Relaxed surfaces of AlCuTe4Cs4 (I222)

Miller indices refer to the conventional cell with roughly a = 7.8 Å, b = 15.1 Å, c = 7.1 Å. A slab's termination, or an adsorbate's site, needn't be the most stable one. Unless it was free, the lattice is the bulk crystal's, which may come from another functional.

A (010) slab (2 Al, 8 Cs, 2 Cu and 8 Te atoms), relaxed in r2SCAN:
20
Lattice="7.1181 0 0 0 7.8908 0 0 0 28.4295" pbc="T T F"
Cs 1.69 1.504 8.185
Cs 5.428 6.386 8.185
Te 5.278 2.55 8.928
Te 1.84 5.34 8.928
Cu 0 3.945 10.383
Al 3.559 3.945 10.394
Te 1.831 2.567 11.855
Te 5.287 5.324 11.855
Cs 5.425 1.386 12.593
Cs 1.693 6.505 12.593
Cs 1.866 2.559 15.836
Cs 5.252 5.331 15.836
Te 5.39 1.378 16.574
Te 1.728 6.513 16.574
Al 0 0 18.036
Cu 3.559 0 18.047
Te 1.719 1.395 19.501
Te 5.399 6.496 19.501
Cs 5.249 2.441 20.244
Cs 1.869 5.45 20.244

A (110) slab (2 Al, 8 Cs, 2 Cu and 8 Te atoms), relaxed in r2SCAN:
20
Lattice="7.1181 0 0 3.5591 8.6026 0 0 0 29.9575" pbc="T T F"
Cs 5.203 0.79 8.363
Te 1.705 0.65 9.571
Cs 5.479 5.491 10.3
Te 8.966 6.687 10.933
Al 0.021 0.001 11.494
Cu 7.094 8.599 11.486
Te 5.393 1.942 12.023
Cs 1.872 3.151 12.644
Te 5.286 7.937 13.402
Cs 8.809 7.826 14.756
Cs 5.25 4.396 15.201
Te 8.845 4.284 16.555
Cs 1.872 0.468 17.313
Te 5.393 1.677 17.934
Cu 3.535 3.623 18.471
Al 7.139 3.618 18.464
Te 5.407 5.535 19.024
Cs 9.038 6.731 19.658
Te 1.705 2.969 20.386
Cs 5.203 2.829 21.595

A (130) slab (3 Al, 12 Cs, 3 Cu and 12 Te atoms), relaxed in r2SCAN:
30
Lattice="7.1181 0 0 3.5591 14.0902 0 0 0 31.4175" pbc="T T F"
Cs 5.21 6.106 8.284
Te 1.708 6.365 9.479
Cs 8.983 9.947 10.935
Te 5.398 8.698 11.018
Cu 3.553 6.71 11.46
Al 7.123 6.716 11.466
Cs 1.912 3.401 11.902
Te 5.401 4.761 11.862
Cs 5.249 12.282 12.588
Te 8.844 7.057 13.454
Te 8.84 12.84 13.724
Cs 5.249 7.603 14.702
Cs 5.431 2.479 15.085
Te 1.836 1.096 15.17
Cu 3.525 13.257 15.709
Al 7.151 13.257 15.709
Te 5.395 11.328 16.248
Cs 8.99 9.944 16.332
Cs 1.69 4.821 16.716
Te 8.84 13.674 17.693
Te 5.285 5.367 17.964
Cs 1.69 0.141 18.83
Cs 5.471 9.023 19.516
Te 8.96 7.663 19.556
Al 3.564 5.708 19.951
Cu 7.112 5.714 19.958
Te 1.839 3.726 20.399
Cs 5.424 2.477 20.482
Te 5.267 6.059 21.939
Cs 1.651 6.318 23.133

A (100) slab (3 Al, 12 Cs, 3 Cu and 12 Te atoms), relaxed in r2SCAN:
30
Lattice="7.1181 0 0 0 15.2891 0 0 0 29.3857" pbc="T T F"
Cs 5.473 5.482 8.358
Cs 1.645 9.807 8.358
Te 1.852 6.194 9.351
Te 5.266 9.095 9.351
Cu 0 7.645 10.757
Al 3.559 7.645 10.759
Te 5.286 6.177 12.139
Te 1.832 9.112 12.139
Cs 5.201 2.208 12.219
Cs 1.917 13.081 12.219
Cs 1.687 5.382 13.235
Cs 5.431 9.907 13.235
Te 1.712 1.458 13.304
Te 5.406 13.831 13.304
Al 0 0 14.693
Cu 3.559 0 14.693
Te 5.406 1.458 16.082
Te 1.712 13.831 16.082
Cs 5.431 5.382 16.151
Cs 1.687 9.907 16.151
Cs 1.917 2.208 17.166
Te 1.832 6.177 17.247
Te 5.286 9.112 17.247
Cs 5.201 13.081 17.166
Cu 0 7.645 18.629
Al 3.559 7.645 18.627
Te 5.266 6.194 20.034
Te 1.852 9.095 20.034
Cs 1.645 5.482 21.028
Cs 5.473 9.807 21.028
